Relaxed structures: P6/mmm NdGa2(0001) on P6/mmm LaGa2(0001)

1 cell of NdGa2(0001) on 1 of LaGa2(0001), with [2-1-10] along [11-20]; the film is strained by +1.2% and +1.2% in the plane and −1.3% along its normal. The learned potential PET-MAD placed the film on the substrate, for up to three pairs of terminations. DFT then relaxed up to 6 Å on each side of the interface, with the rest of the substrate held and the rest of the film rigid, and the same atoms of each slab alone.

The interface (12 Ga, 3 La and 3 Nd atoms), relaxed in r2SCAN+rVV10:
18
Lattice="4.2831 0 0 -2.1416 3.7093 0 0 0 38.4" pbc="T T F"
Ga 2.144 1.227 7.372
Ga 0.002 2.464 7.372
La -2.135 3.708 9.269
Ga 2.142 1.236 11.438
Ga 0 2.473 11.438
La 2.141 3.708 13.659
Ga 2.143 1.233 15.919
Ga -0.004 2.473 15.867
La 2.14 3.706 18.115
Ga -0.009 2.471 20.326
Ga 2.143 1.229 20.375
Nd 2.138 3.704 22.484
Ga 2.137 1.23 24.61
Ga -0.005 2.466 24.61
Nd 2.145 3.702 26.793
Ga 2.14 1.226 29.125
Ga -0.001 2.462 29.099
Nd 2.138 3.703 31.036

The strained slab of P6/mmm NdGa2(0001) alone (6 Ga and 3 Nd atoms), relaxed in r2SCAN+rVV10:
9
Lattice="4.2831 0 0 -2.1416 3.7093 0 0 0 24" pbc="T T F"
Ga 2.127 1.215 6.858
Ga -0.002 2.444 6.859
Nd 2.134 3.684 8.661
Ga 2.132 1.212 10.829
Ga -0.009 2.448 10.829
Nd 2.141 3.684 13.012
Ga 2.136 1.209 15.344
Ga -0.005 2.444 15.319
Nd 2.134 3.685 17.255

The interface (12 Ga, 3 La and 3 Nd atoms), relaxed in r2SCAN+rVV10:
18
Lattice="4.2831 0 0 -2.1416 3.7093 0 0 0 38.4" pbc="T T F"
La 0.001 0.001 7.381
Ga 2.144 1.233 9.288
Ga 0.003 2.468 9.315
La 0.008 0 11.628
Ga 2.142 1.236 13.774
Ga 0 2.473 13.774
La 4.281 0.001 16.043
Ga -0.009 2.477 18.206
Ga 2.141 1.236 18.271
Nd 4.274 0.004 20.41
Ga 2.132 1.241 22.55
Ga -0.015 2.48 22.512
Nd 4.269 0.008 24.692
Ga 2.125 1.245 26.777
Ga -0.016 2.482 26.777
Nd 4.273 0.007 28.985
Ga 2.127 1.236 30.872
Ga -0.014 2.472 30.872

The strained slab of P6/mmm NdGa2(0001) alone (6 Ga and 3 Nd atoms), relaxed in r2SCAN+rVV10:
9
Lattice="4.2831 0 0 -2.1416 3.7093 0 0 0 24" pbc="T T F"
Nd 4.246 0.022 7.013
Ga 2.103 1.259 8.931
Ga -0.036 2.494 8.928
Nd 4.247 0.022 11.104
Ga 2.104 1.259 13.147
Ga -0.037 2.495 13.147
Nd 4.252 0.021 15.355
Ga 2.107 1.249 17.241
Ga -0.035 2.485 17.242

The interface (12 Ga, 3 La and 3 Nd atoms), relaxed in r2SCAN+rVV10:
18
Lattice="4.2831 0 0 -2.1416 3.7093 0 0 0 38.4" pbc="T T F"
La 0.001 0.001 7.297
Ga 2.144 1.233 9.205
Ga 0.003 2.468 9.232
La 0.008 0 11.544
Ga 2.142 1.236 13.691
Ga 0 2.473 13.691
La 4.233 0.005 15.947
Ga 2.113 1.169 18.046
Ga -0.029 2.413 17.999
Ga -0.461 3.521 20.425
Ga 1.681 2.277 20.477
Nd -0.425 0.975 22.445
Ga 1.695 2.219 24.554
Ga -0.447 3.456 24.554
Nd -0.438 0.982 26.737
Ga -0.443 3.451 29.044
Ga 1.698 2.216 29.069
Nd -0.445 0.983 30.98
